Relaxed structures: amorphous SiO2/HfO2 with an oxide layer of 75% Ag and 25% Ba

Each slab has the added oxide between SiO2 below and HfO2 above. Learned potentials melted, quenched and relaxed it. DFT then relaxed only its middle, for up to 12 steps.

A slab (Ag6Ba2Hf24O101Si24), relaxed in r2SCAN:
157
Lattice="10.5 0 0 0 10.5 0 0 0 29" pbc="T T F"
O 3.676 7.601 5.327
O 5.307 5.463 5.542
O 3.082 10.198 5.461
O 2.122 2.226 5.623
O 2.661 4.949 5.617
O 0.123 4.007 5.819
O 5.762 9.239 5.834
Si 3.829 6.07 5.924
Si 4.127 9.036 6.006
O 0.396 0.261 6.051
O 7.866 4.524 6.076
O 7.292 7.121 6.067
O 8.358 9.813 6.131
Si 1.979 0.696 6.199
O 8.884 2.026 6.177
Si 1.704 3.715 6.18
Si 6.698 5.622 6.423
Si 9.169 3.607 6.501
Si 7.172 8.71 6.5
Si 9.377 0.523 6.629
O 3.804 6.419 7.507
O 4.008 9.13 7.622
O 2.336 0.606 7.794
O 1.901 3.538 7.783
O 6.119 5.39 7.975
O 9.402 3.874 8.086
O 7.287 8.563 8.133
O 9.405 0.626 8.256
O 8.967 6.445 8.37
Si 3.455 10.267 8.618
Si 4.685 5.792 8.698
Si 9.754 5.168 8.991
O 0.86 5.498 9.043
Si 8.414 7.812 9.044
O 4.608 0.813 9.141
Si 2.034 4.367 9.156
O 9.748 8.727 9.183
O 3.624 4.706 9.306
Si 9.676 10.29 9.585
O 2.875 9.498 9.904
O 5.05 6.716 9.964
O 0.502 0.245 10.376
O 1.586 3.582 10.49
O 9.29 4.899 10.525
O 7.779 7.571 10.487
O 8.444 10.45 10.636
Si 4.778 1.228 10.715
O 6.17 1.977 10.957
O 3.527 2.111 11.204
Si 3.341 9.412 11.453
Si 4.723 6.759 11.55
O 4.664 10.353 11.615
Si 2.213 2.84 11.767
O 3.677 7.924 11.855
Si 0.823 0.278 11.969
Si 8.934 4.749 12.111
O 4.078 5.414 12.121
Si 7.574 7.462 12.069
O 7.632 3.76 12.193
Si 8.486 10.319 12.245
O 1.145 1.79 12.364
Si 6.78 2.396 12.423
O 6.059 7.059 12.39
O 2.089 9.87 12.361
O 8.499 6.276 12.643
O 7.827 8.921 12.763
O 10.019 10.275 12.777
O 7.751 1.098 12.873
O 2.498 3.744 13.07
O 10.05 4.292 13.145
Si 3.05 5.243 13.389
O 1.931 6.385 13.541
O 5.721 2.481 13.577
Ag 10.253 6.058 14.665
Ag 9.374 3.027 14.813
O 3.76 5.341 14.837
Ag 2.569 2.404 15.001
Ba 6.248 0.3 15.19
O 3.936 8.445 15.217
Ba 6.095 4.284 15.393
Hf 2.579 7.105 15.417
O 0.72 7.919 15.716
Ag 0.467 10.189 15.692
Ag 3.255 10.421 15.934
O 0.641 1.848 15.969
O 7.777 2.163 16.1
O 4.437 1.899 16.17
O 2.245 6.427 17.319
O 6.568 6.072 17.391
Ag 4.606 7.649 17.364
O 6.498 9.045 17.482
O 2.572 3.832 17.639
O 9.546 6.483 17.64
O 2.29 9.128 17.625
O 9.584 3.854 17.663
O 9.452 9.024 17.689
Hf 0.815 2.67 17.779
O 6.036 3.388 17.914
Hf 0.715 7.771 17.883
Hf 8.03 2.491 18.032
Hf 7.843 7.498 18.033
Hf 4.095 2.482 18.06
O 9.876 1.429 18.513
O 2.227 1.432 18.574
O 4.583 0.706 18.819
O 7.518 0.8 19.009
Hf 6.076 5.04 19.203
Hf 2.588 5.233 19.169
O 4.375 6.118 19.151
Hf 6.035 9.919 19.228
Hf 9.626 5.143 19.279
Hf 2.715 10.116 19.253
Hf 9.377 10.201 19.279
O 0.852 6.386 19.451
O 7.807 6.239 19.598
O 7.904 3.72 19.718
O 0.799 3.798 19.679
O 0.756 9.205 19.666
O 4.245 3.68 19.751
O 7.811 8.837 19.752
O 4.305 8.905 19.776
O 2.559 4.889 21.388
O 6.061 4.892 21.39
O 9.55 4.89 21.392
O 2.557 10.137 21.384
O 6.057 10.14 21.378
O 9.548 10.139 21.381
O 2.562 2.36 21.577
O 6.058 2.363 21.582
O 9.556 2.364 21.58
O 2.56 7.61 21.58
O 6.063 7.609 21.583
O 9.559 7.61 21.58
Hf 0.81 3.477 21.869
Hf 4.31 3.476 21.871
Hf 7.808 3.48 21.874
Hf 0.809 8.725 21.865
Hf 4.312 8.724 21.864
Hf 7.809 8.726 21.864
Hf 2.559 0.887 22.967
Hf 6.058 0.886 22.967
Hf 9.556 0.889 22.966
Hf 2.56 6.14 22.972
Hf 6.061 6.139 22.977
Hf 9.559 6.14 22.976
O 0.811 4.843 23.344
O 4.31 4.842 23.346
O 0.802 10.092 23.337
O 4.311 10.09 23.337
O 7.804 10.093 23.338
O 0.81 2.033 23.389
O 4.307 2.032 23.396
O 7.808 2.035 23.396
O 7.807 4.843 23.354
O 0.81 7.285 23.394
O 4.31 7.284 23.394
O 7.812 7.288 23.398

A slab (Ag6Ba2Hf24O101Si24), relaxed in r2SCAN:
157
Lattice="10.5 0 0 0 10.5 0 0 0 29" pbc="T T F"
O 2.317 4.683 5.39
O 4.77 3.497 5.583
O 10.159 4.002 5.552
O 4.715 6.122 5.66
O 7.372 3.883 5.942
Si 3.841 4.795 5.982
O 1.594 2.268 6.164
Si 1.159 3.825 6.178
O 6.919 7.622 6.194
O 6.469 1.469 6.415
O 2.811 0.039 6.536
Si 6.066 3.047 6.466
Si 8.874 3.632 6.504
O 8.157 9.908 6.537
Si 5.41 7.195 6.67
O 4.389 8.449 6.738
O 8.982 2.022 6.797
O 9.612 7.793 6.951
Si 7.846 0.887 7.093
Si 8.081 8.376 7.078
Si 2.26 1.358 7.312
Si 3.17 9.232 7.429
O 3.602 4.779 7.581
O 1.856 8.238 7.596
O 1.033 4.197 7.765
O 8.996 4.578 7.826
O 5.712 3.369 8.038
O 3.384 2.216 8.125
Si 0.318 7.854 8.071
O 5.585 6.609 8.185
O 1.217 0.791 8.415
Si 4.162 3.597 8.524
O 7.567 8.204 8.637
O 7.768 0.681 8.678
Si 10.361 4.846 8.679
O 0.245 6.421 8.845
O 3.718 9.927 8.806
O 10.392 9.069 9.048
Si 6.287 7.471 9.375
Si 0.361 0.059 9.582
O 3.915 4.038 10.017
Si 4.877 10.191 9.978
O 6.013 0.793 10.136
O 10.113 4.156 10.113
O 5.46 8.645 10.106
O 9.61 0.768 10.223
Si 7.803 0.946 10.307
O 6.721 6.48 10.573
O 7.978 2.528 10.799
O 1.353 10.093 10.777
O 3.961 0.08 11.261
Si 9.089 3.601 11.28
Ba 9.305 7.765 11.287
Si 3.985 4.34 11.584
O 7.764 10.401 11.649
O 8.234 4.901 11.791
O 0.888 6.808 11.799
Si 2.567 10.016 11.789
Si 6.753 5.53 11.938
O 3.349 5.782 11.94
O 5.567 4.422 11.961
O 2.907 8.47 12.155
O 3.248 3.067 12.279
O 10.023 3.189 12.536
Si 2.278 6.935 12.485
Ag 5.047 8.207 12.904
O 2.193 0.558 13.005
O 6.709 6.432 13.267
Si 7.901 10.119 13.258
Si 2.658 2.07 13.4
O 9.134 9.077 13.462
O 6.59 9.373 13.918
Si 10.463 3.617 14.058
O 2.436 6.975 14.089
O 8.045 0.931 14.194
O 1.466 2.833 14.203
O 0.218 5.205 14.25
Ag 5.254 0.424 14.492
O 3.74 1.933 14.611
Ag 5.127 5.762 14.605
Ag 0.456 9.636 14.701
O 9.449 3.049 15.142
O 3.43 5.048 15.649
Hf 1.51 6.029 15.571
Ba 8.134 7.613 15.582
Hf 8.735 1.39 15.994
Hf 3.047 3.181 16.104
O 0.436 7.663 16.13
O 0.093 0.728 16.313
O 1.176 4.152 16.412
Ag 5.928 4.38 17.095
O 7.971 10.094 17.161
Ag 5.96 0.698 17.324
O 4.565 2.639 17.254
O 7.724 2.463 17.351
O 7.062 6.153 17.351
O 1.753 6.191 17.846
O 2.138 9.591 17.769
O 2.165 2.447 17.859
Hf 0.694 8.031 18.12
Hf 0.91 0.746 18.153
Hf 0.653 4.08 18.32
O 9.287 7.564 18.44
O 9.375 4.74 18.73
O 10.193 2.293 18.767
O 10.244 9.831 18.92
O 4.318 7.774 18.977
Hf 7.892 6.163 19.083
Hf 8.26 9.551 19.124
O 4.575 0.672 19.155
Hf 8.258 2.781 19.232
O 4.29 4.44 19.166
Hf 3.656 2.489 19.283
Hf 3.271 6.117 19.329
Hf 3.448 9.516 19.357
O 7.535 0.89 19.729
O 2.113 0.865 19.828
O 7.104 4.338 19.804
O 1.851 4.397 19.828
O 1.872 7.891 19.818
O 7.149 7.981 19.785
O 3.181 2.632 21.428
O 8.432 2.629 21.431
O 3.177 6.139 21.426
O 8.429 6.128 21.43
O 3.183 9.63 21.424
O 8.435 9.623 21.432
O 0.656 2.632 21.62
O 5.909 2.631 21.625
O 0.653 6.133 21.62
O 5.904 6.13 21.622
O 0.658 9.631 21.619
O 5.909 9.63 21.625
Hf 1.774 0.881 21.909
Hf 7.024 0.879 21.918
Hf 1.77 4.384 21.91
Hf 7.021 4.382 21.916
Hf 1.773 7.882 21.908
Hf 7.022 7.88 21.915
Hf 4.437 2.63 23.012
Hf 9.688 2.629 23.013
Hf 4.434 6.132 23.01
Hf 9.686 6.13 23.012
Hf 4.436 9.629 23.009
Hf 9.691 9.627 23.011
O 0.338 0.879 23.433
O 3.145 0.883 23.381
O 5.585 0.879 23.438
O 8.398 0.882 23.387
O 0.335 4.381 23.435
O 3.141 4.386 23.381
O 5.582 4.381 23.438
O 8.395 4.382 23.386
O 0.337 7.881 23.435
O 3.144 7.886 23.382
O 5.584 7.878 23.438
O 8.395 7.879 23.388

A slab (Ag6Ba2Hf24O101Si24), relaxed in r2SCAN:
157
Lattice="10.5 0 0 0 10.5 0 0 0 29" pbc="T T F"
O 9.98 6.447 5.235
O 8.835 9.25 5.256
O 1.002 4.284 5.581
O 8.344 1.584 5.662
Si 9.176 7.733 5.873
O 4.013 0.08 6.037
O 3.7 4.014 5.998
O 8.813 4.104 5.976
O 5.351 8.254 6.029
O 2.123 1.965 6.102
Si 10.143 5.045 6.075
O 7.734 7.048 6.066
Si 8.335 0.041 6.185
O 6.27 3.27 6.247
Si 2.203 3.553 6.407
Si 7.845 2.907 6.498
O 1.362 9.98 6.46
O 6.756 10.362 6.524
O 5.545 5.747 6.617
Si 2.582 0.539 6.689
Si 6.294 7.138 6.747
Si 5.262 9.753 6.653
Si 5.084 4.227 6.815
O 10.095 8.07 7.17
O 9.394 0.018 7.44
Si 0.196 9.522 7.526
O 10.331 5.324 7.678
O 1.98 3.914 7.995
O 7.871 2.614 8.113
O 4.989 9.603 8.24
O 2.798 0.661 8.288
O 6.611 7.559 8.294
O 4.756 4.007 8.384
Si 0.583 4.335 8.724
O 10.26 2.956 8.897
O 0.914 9.46 8.974
Si 5.822 8.635 9.263
Si 1.908 0.134 9.553
O 7.172 4.665 9.576
Si 7.641 3.067 9.651
Si 5.597 4.118 9.772
O 9.08 0.454 9.921
Si 9.96 1.81 9.992
O 6.999 9.343 10.094
O 6.135 2.604 10.152
O 0.709 4.978 10.158
O 4.652 8.022 10.216
O 0.969 1.244 10.357
O 2.902 10.035 10.652
O 8.801 2.752 10.75
Ag 2.706 5.393 10.868
Si 8.267 9.938 10.925
O 4.943 4.932 11.004
O 2.005 7.576 11.027
Si 3.298 8.477 11.028
Ba 9.415 6.262 11.427
O 9.248 8.902 11.611
O 7.611 0.43 12.051
O 6.835 6.545 12.246
Si 5.67 5.499 12.441
O 3.692 8.672 12.608
O 6.162 4.158 13.23
O 4.347 6.088 13.213
Ba 0.935 9.439 13.189
O 8.824 4.351 13.35
Si 6.991 0.685 13.48
O 5.372 0.399 13.639
Si 3.856 7.534 13.758
Si 7.527 3.746 14.04
Ag 8.041 7.449 13.976
O 7.551 2.075 14.079
Ag 0.196 3.905 14.176
O 10.224 7.374 14.212
O 5.223 8.196 14.464
O 2.521 7.464 14.611
O 7.315 9.963 14.604
Si 5.648 9.755 14.797
O 2.33 0.925 15.347
O 2.035 3.676 15.264
O 7.324 4.114 15.629
Si 2.91 2.367 15.715
O 4.487 2.743 15.681
Hf 0.786 7.29 15.853
Ag 6.155 7.013 16.022
O 0.92 9.257 16.091
O 5.085 9.997 16.236
Ag 8.536 1.489 16.294
O 10.413 5.184 16.311
Hf 5.638 3.917 16.752
O 4.603 5.49 17.011
Hf 1.648 4.451 17.225
O 2.19 6.362 17.166
Hf 1.587 0.221 17.288
O 2.478 2.467 17.35
O 10.459 1.438 17.518
O 7.26 6.166 17.648
O 10.044 7.26 17.619
O 6.751 1.119 17.677
Hf 9.091 5.353 17.858
Ag 9.043 9.829 18.075
O 3.433 0.375 18.218
Hf 5.326 10.08 18.191
O 4.818 8.083 18.458
O 5.352 3.259 18.601
O 8.283 3.568 18.589
O 0.239 4.247 18.694
Hf 3.646 6.337 18.72
O 7.114 9.164 18.809
O 0.842 9.489 18.797
O 2.979 4.34 18.896
Hf 3.507 2.313 19.247
Hf 6.99 2.195 19.301
Hf 10.309 2.382 19.31
Hf 6.801 7.294 19.287
Hf 0.232 7.765 19.423
O 8.809 6.523 19.747
O 1.629 1.606 19.771
O 1.814 6.68 19.773
O 5.231 1.05 19.852
O 8.739 1.212 19.859
O 5.304 6.063 19.891
O 3.47 2.387 21.477
O 6.975 2.391 21.479
O 10.472 2.388 21.474
O 3.486 7.641 21.485
O 6.981 7.642 21.489
O 10.477 7.637 21.486
O 3.477 5.117 21.672
O 6.976 5.118 21.679
O 10.477 5.116 21.672
O 3.477 10.364 21.674
O 6.977 10.368 21.681
O 10.477 10.363 21.668
Hf 1.726 0.982 21.959
Hf 5.226 0.983 21.965
Hf 8.728 0.983 21.962
Hf 1.728 6.233 21.967
Hf 5.228 6.234 21.971
Hf 8.728 6.236 21.972
Hf 3.473 3.647 23.058
Hf 6.975 3.648 23.063
Hf 10.474 3.646 23.057
Hf 3.478 8.899 23.066
Hf 6.978 8.9 23.07
Hf 10.479 8.901 23.064
O 1.724 2.357 23.427
O 5.224 2.357 23.432
O 8.726 2.359 23.431
O 1.73 7.608 23.436
O 5.229 7.61 23.441
O 8.729 7.609 23.444
O 1.726 4.797 23.488
O 5.223 4.796 23.494
O 8.728 4.798 23.492
O 5.225 10.05 23.494
O 1.725 10.05 23.49
O 8.732 10.051 23.491

A slab (Ag6Ba2Hf24O101Si24), relaxed in r2SCAN:
157
Lattice="10.5 0 0 0 10.5 0 0 0 29" pbc="T T F"
O 6.786 10.088 5.346
O 4.285 0.281 5.539
O 1.712 0.873 5.474
O 9.535 0.22 5.551
O 4.627 8.132 5.605
O 7.779 2.079 5.905
O 3.583 2.873 5.898
O 4.343 5.45 5.853
O 2.183 6.984 5.921
Si 5.308 9.598 5.957
Si 8.001 0.454 6.084
Si 3.167 1.306 6.107
O 9.868 6.897 6.23
Si 0.483 0.132 6.286
Si 3.774 6.914 6.317
O 8.024 4.979 6.497
O 0.832 9.074 6.559
Si 4.42 4.039 6.681
Si 0.841 7.464 6.709
Si 7.532 3.424 6.829
O 5.934 3.531 6.888
Si 8.569 6.41 7.12
O 7.524 7.674 7.362
O 5.565 9.463 7.554
O 7.997 10.326 7.613
O 0.487 0.898 7.733
O 3.092 1.121 7.712
O 3.866 6.94 7.962
Si 7.041 9.083 8.115
O 8.294 2.97 8.181
O 3.903 4.361 8.195
O 1.005 6.893 8.232
O 9.058 6.115 8.63
Si 1.804 0.98 8.678
O 0.475 4.524 9.025
Si 3.947 5.738 9.068
Ag 3.657 9.162 9.136
Si 0.042 6.074 9.245
O 1.993 2.473 9.394
O 6.914 8.939 9.706
O 1.991 10.331 9.723
Si 7.849 3.028 9.756
O 5.312 5.897 9.847
Si 1.664 3.938 9.924
Ag 4.502 1.402 10.013
O 2.771 5.181 10.108
O 6.66 2.06 10.177
O 7.533 4.576 10.197
O 9.177 2.603 10.65
O 0.243 6.517 10.764
Si 6.435 5.481 10.971
O 4.698 8.324 11.062
Si 6.354 8.445 11.176
O 1.078 3.709 11.428
O 6.975 6.951 11.443
Si 10.154 3.026 11.844
O 2.47 7.363 12.054
O 5.836 4.589 12.165
Si 0.824 7.203 12.157
O 4.078 1.913 12.298
Si 3.677 8.385 12.386
O 0.15 8.571 12.434
O 6.636 9.487 12.359
Ag 3.469 4.131 12.508
O 3.161 9.915 12.573
Ba 6.746 1.923 12.742
O 10.482 1.742 12.774
O 9.384 4.106 12.818
Si 3.497 0.816 13.317
O 0.651 6.049 13.344
Ag 9.07 9.393 13.361
O 4.586 8.007 13.662
Si 10.356 4.794 13.958
O 2.222 1.327 14.185
Si 0.743 1.975 14.22
Ag 5.571 5.075 14.161
O 0.98 3.624 14.318
O 4.719 0.544 14.418
Hf 5.863 9.39 14.489
O 7.673 10.373 14.67
O 9.529 5.123 15.28
O 10.312 1.417 15.377
O 5.32 5.208 16.121
O 10.366 8.947 16.197
Hf 9.148 10.412 16.155
O 5.727 8.879 16.291
Ba 2.57 5.38 16.482
Ag 4.36 1.558 16.687
Si 9.683 4.954 16.928
O 0.202 3.725 17.225
O 8.237 4.4 17.517
O 10.126 6.367 17.533
O 7.71 10.264 17.639
O 2.738 3.136 17.662
O 2.329 7.592 17.705
O 2.144 0.215 17.844
Hf 6.349 5.438 17.792
O 10.148 0.44 17.876
O 7.611 7.159 17.906
Hf 0.915 8.999 17.93
Hf 0.997 2.054 18.17
Hf 6.338 8.687 18.213
O 5.104 6.896 18.408
O 5.405 4.088 18.774
O 4.624 1.587 18.984
O 9.956 8.713 19.263
O 4.652 9.145 19.258
Hf 8.69 0.247 19.426
Hf 3.717 3.457 19.413
Hf 9.044 6.858 19.38
Hf 3.408 7.32 19.379
Hf 3.409 0.173 19.477
O 10.049 2.172 19.54
Hf 8.717 3.685 19.538
O 2.826 5.382 19.617
O 10 5.171 19.801
O 2.157 1.931 19.917
O 7.553 1.872 19.888
O 7.438 5.423 19.884
O 2.117 8.929 19.915
O 7.424 9.08 19.923
O 3.372 0.162 21.556
O 8.621 0.159 21.554
O 3.372 3.665 21.557
O 8.623 3.661 21.553
O 3.372 7.163 21.556
O 8.621 7.16 21.554
O 6.092 0.161 21.749
O 6.093 7.16 21.749
O 0.844 0.163 21.752
O 0.843 3.661 21.752
O 6.094 3.66 21.751
O 0.844 7.162 21.751
Hf 1.956 1.912 22.04
Hf 7.206 1.91 22.036
Hf 1.956 5.414 22.04
Hf 7.207 5.41 22.036
Hf 1.958 8.913 22.039
Hf 7.206 8.911 22.037
Hf 4.62 0.16 23.141
Hf 9.87 0.159 23.14
Hf 4.621 3.661 23.141
Hf 9.869 3.66 23.14
Hf 4.62 7.16 23.14
Hf 9.869 7.16 23.139
O 3.322 1.914 23.514
O 8.572 1.913 23.511
O 3.322 5.417 23.516
O 8.572 5.412 23.512
O 3.323 8.913 23.515
O 8.572 8.911 23.512
O 0.514 1.91 23.564
O 5.765 1.91 23.562
O 0.513 5.411 23.562
O 5.765 5.41 23.562
O 0.514 8.911 23.564
O 5.766 8.91 23.56

A slab (Ag6Ba2Hf24O101Si24), relaxed in r2SCAN:
157
Lattice="10.5 0 0 0 10.5 0 0 0 28" pbc="T T F"
O 10.209 9.089 5.095
O 7.659 10.104 5.086
O 9.969 1.146 5.183
O 5.818 1.536 5.2
O 5.078 9.391 5.16
O 4.571 6.675 5.276
O 2.568 8.235 5.295
O 1.618 2.688 5.446
O 4.926 4.071 5.647
Si 9.177 10.267 5.616
Si 6.171 0 5.661
O 2.42 5.132 5.687
Si 4.148 8.184 5.75
O 7.561 3.459 5.835
Si 1.2 8.951 5.809
O 1.77 10.483 5.821
Si 0.911 1.338 5.952
Si 6.017 2.934 6.039
Si 4.015 5.354 6.064
Si 1.333 4.062 6.28
O 10.188 4.301 6.287
Si 8.727 3.839 6.924
O 0.701 8.116 7.114
O 6.209 0.022 7.291
O 9.097 10.41 7.256
O 4.386 8.223 7.372
O 0.667 1.459 7.551
O 5.759 2.565 7.61
O 4.184 5.686 7.673
O 1.819 3.884 7.802
O 8.077 5.046 7.785
O 8.884 2.545 7.897
Si 9.695 1.157 8.142
Si 5.887 1.155 8.401
Si 4.749 7.035 8.433
O 6.361 6.863 8.643
Si 0.97 7.788 8.648
O 1.812 6.376 8.672
Si 7.202 5.561 9.05
Si 1.646 4.821 9.122
O 4.528 0.86 9.213
O 1.939 8.914 9.292
O 7.06 1.296 9.522
O 10.208 7.479 9.597
O 9.762 0.626 9.661
O 6.119 4.621 9.82
O 0.125 4.813 9.752
O 4.106 7.446 9.861
O 8.257 5.886 10.201
O 2.656 4.3 10.251
Si 9.818 6.077 10.386
Si 2.991 8.465 10.48
Si 4.208 0.751 10.801
Si 9.487 0.004 11.143
Si 7.039 1.594 11.116
O 3.7 9.768 11.101
O 3.143 1.868 11.25
Si 6.108 4.391 11.439
O 8.941 8.979 11.374
O 5.61 0.995 11.632
O 7.119 3.118 11.623
Si 3.09 3.478 11.59
O 2.074 7.801 11.62
O 8.338 0.954 11.819
O 4.639 3.907 11.9
O 10.085 6.341 11.954
O 0.367 10.383 11.977
Hf 0.256 8.294 12.24
O 6.638 5.597 12.356
O 2.182 3.689 12.88
Ag 7.271 8.821 12.909
Ag 9.177 4.658 13.274
Ag 2.8 5.593 13.8
Si 6.408 5.759 14.031
O 5.529 9.645 14.057
Ba 0.691 1.844 14.246
O 4.9 6.33 14.157
O 0.46 8.391 14.151
Ba 5.655 1.814 14.523
O 6.741 4.299 14.61
O 7.197 7.066 14.628
O 9.249 3.27 14.892
Ag 0.351 5.881 14.941
O 2.899 7.585 14.942
Hf 5.153 8.155 15.152
Si 1.707 8.687 15.171
O 2.145 10.231 15.172
Hf 8.1 3.91 16.444
O 9.275 5.747 16.472
O 1.707 2.041 16.627
O 4.217 1.89 16.676
O 6.996 2.116 16.676
O 1.214 8.279 16.663
O 6.413 8.52 16.705
O 1.512 5.297 16.835
O 3.906 8.887 16.805
Ag 8.2 0.356 16.878
O 4.01 5.306 16.863
O 6.813 5.469 16.983
Hf 2.819 0.352 17.129
Hf 8.007 7.203 17.214
O 9.129 9.017 17.188
Hf 2.788 3.627 17.347
Hf 2.855 6.954 17.27
O 9.403 3.657 17.965
Ag 10.269 1.627 18.294
Hf 0.052 5.215 18.34
Hf 5.626 1.895 18.364
Hf 5.448 5.284 18.439
Hf 0.158 8.659 18.427
Hf 5.37 8.957 18.448
O 4.22 0.207 18.576
O 4.292 7.116 18.637
O 1.428 10.35 18.566
O 4.271 3.522 18.671
O 9.489 6.976 18.667
O 6.714 0.09 18.841
O 1.554 7.093 18.838
O 6.735 3.609 18.871
O 1.561 3.805 18.882
O 6.806 7.198 18.884
O 0.34 1.85 20.514
O 5.59 1.853 20.518
O 0.345 5.353 20.516
O 5.593 5.351 20.517
O 0.342 8.855 20.517
O 5.593 8.854 20.518
O 2.868 1.852 20.716
O 8.119 1.851 20.713
O 2.872 5.35 20.714
O 8.121 5.352 20.711
O 2.871 8.852 20.714
O 8.12 8.852 20.721
Hf 1.757 0.101 20.999
Hf 7.008 0.102 21.003
Hf 1.758 3.602 21.001
Hf 7.007 3.601 21
Hf 1.759 7.101 21
Hf 7.009 7.101 21.002
Hf 4.343 1.851 22.105
Hf 9.594 1.85 22.101
Hf 4.345 5.35 22.104
Hf 9.594 5.35 22.102
Hf 4.345 8.852 22.103
Hf 9.597 8.85 22.105
O 0.393 0.102 22.474
O 3.2 0.102 22.527
O 5.641 0.103 22.476
O 8.451 0.103 22.529
O 0.39 3.601 22.471
O 3.198 3.602 22.529
O 5.64 3.6 22.474
O 8.449 3.601 22.524
O 0.392 7.103 22.473
O 3.201 7.102 22.526
O 5.642 7.1 22.474
O 8.451 7.099 22.528

A slab (Ag6Ba2Hf24O101Si24), relaxed in r2SCAN:
157
Lattice="10.5 0 0 0 10.5 0 0 0 29" pbc="T T F"
O 7.376 3.233 5.127
O 6.539 0.26 5.535
Si 7.037 1.801 5.912
O 9.09 5.178 6.027
O 6.461 5.6 6.081
Si 7.638 4.477 6.168
O 8.537 1.467 6.44
O 4.227 7.091 6.541
O 10.352 9.984 6.497
O 6.605 8.215 6.6
O 0.634 2.072 6.72
O 5.668 2.308 6.652
O 10.481 7.232 6.755
Si 6.073 9.755 6.752
Si 5.798 6.813 6.91
O 4.453 9.65 6.889
Si 9.944 0.983 7.027
O 2.06 8.692 7.022
O 3.15 3.108 7.117
O 0.946 4.693 7.129
Si 10.15 5.696 7.153
Si 0.469 8.68 7.272
Si 3.575 8.362 7.359
Si 1.544 3.213 7.458
O 7.687 3.846 7.666
Si 4.573 2.698 7.778
O 6.627 10.364 8.167
O 5.784 6.479 8.517
O 9.738 0.863 8.627
O 9.519 5.755 8.646
O 4.537 1.378 8.734
O 5.279 3.87 8.693
O 3.736 7.984 8.948
O 0.088 8.867 8.854
O 1.504 2.949 9.046
Si 6.876 3.673 9.05
Si 5.978 0.838 9.299
O 6.952 2.112 9.399
Si 4.97 7.179 9.741
Si 10.439 10.278 9.655
O 1.521 0.379 9.855
O 7.386 4.795 10.062
Si 8.946 5.321 10.095
Si 1.57 1.98 10.354
O 6.04 8.23 10.384
O 9.745 4.043 10.623
O 5.694 0.21 10.734
Ag 4.04 4.239 10.833
O 4.393 6.328 10.938
Ag 3.217 9.838 10.973
O 9.724 10.003 11.036
O 9.055 6.561 11.09
O 0.332 1.969 11.335
O 2.858 2.286 11.339
Si 6.109 9.348 11.53
O 8.172 1.963 11.569
Si 9.47 2.799 11.671
O 7.497 9.438 12.27
Si 9.092 9.749 12.547
O 4.85 9.218 12.584
Si 9.189 6.705 12.715
Ag 5.743 6.303 12.849
O 9.686 8.248 12.914
Si 2.888 2.685 13.016
Ag 6.741 1.615 13.063
O 4.418 3.274 13.165
O 9.698 3.405 13.159
O 1.816 3.903 13.188
O 0.053 5.903 13.225
O 7.88 6.267 13.474
O 9.45 0.209 13.733
Si 0.358 4.379 13.741
O 2.64 1.453 13.976
Si 4.96 9.58 14.232
Ba 1.367 8.325 14.447
O 5.433 0.596 14.529
Si 5.172 3.703 14.627
O 6.698 3.322 14.76
O 4.864 5.287 14.847
O 5.869 8.454 14.901
O 3.484 9.59 14.911
O 0.082 4.175 15.312
O 1.972 6.083 15.44
Ba 8.826 2.061 15.598
Ag 7.712 5.836 15.636
Hf 3.616 1.027 15.792
O 4.14 3.059 15.765
O 10.334 7.628 16.308
Hf 3.546 5.261 16.44
Hf 0.259 5.689 16.618
O 2.093 1.276 16.904
Hf 5.785 8.416 16.938
O 4.407 6.96 17.119
O 7.665 7.988 17.143
O 4.769 10.198 17.412
O 8.897 5.237 17.465
O 8.554 0.141 17.687
Hf 9.453 8.736 17.712
O 1.751 5.14 17.762
O 4.515 4.684 18.112
O 0.844 9.732 18.085
O 0.108 2.852 18.547
Hf 1.273 1.269 18.733
O 7.722 2.867 18.916
O 5.688 8.171 19.02
Hf 4.59 6.328 19.246
Hf 8.209 4.737 19.292
O 10.148 7.81 19.28
Hf 8.174 1.038 19.39
O 3.21 8.055 19.416
O 2.507 2.631 19.529
Hf 1.338 4.221 19.539
Hf 4.596 9.752 19.456
Ag 4.822 2.899 19.555
Hf 1.379 8.721 19.716
O 2.709 0.042 19.922
O 6.317 0.386 19.948
O 6.473 5.624 19.909
O 10.028 0.535 20.015
O 9.998 5.186 20.026
O 2.891 5.544 20.086
O 1.174 4.218 21.642
O 4.668 4.219 21.64
O 8.171 4.224 21.636
O 1.169 9.47 21.638
O 4.677 9.471 21.636
O 8.168 9.472 21.639
O 1.17 1.494 21.838
O 4.674 1.495 21.832
O 8.172 1.499 21.823
O 1.174 6.744 21.834
O 4.671 6.746 21.83
O 8.171 6.747 21.831
Hf 2.921 0.382 22.121
Hf 6.424 0.379 22.121
Hf 9.919 0.382 22.122
Hf 2.922 5.629 22.126
Hf 6.42 5.631 22.121
Hf 9.921 5.633 22.121
Hf 1.171 2.967 23.226
Hf 4.673 2.964 23.223
Hf 8.171 2.966 23.218
Hf 1.172 8.216 23.221
Hf 4.673 8.216 23.221
Hf 8.17 8.216 23.222
O 2.923 1.816 23.649
O 6.426 1.815 23.646
O 9.916 1.818 23.649
O 2.921 4.257 23.6
O 6.42 4.256 23.591
O 9.92 4.259 23.593
O 2.923 7.068 23.649
O 6.42 7.065 23.648
O 9.921 7.067 23.647
O 2.922 9.509 23.59
O 6.421 9.508 23.597
O 9.916 9.509 23.594
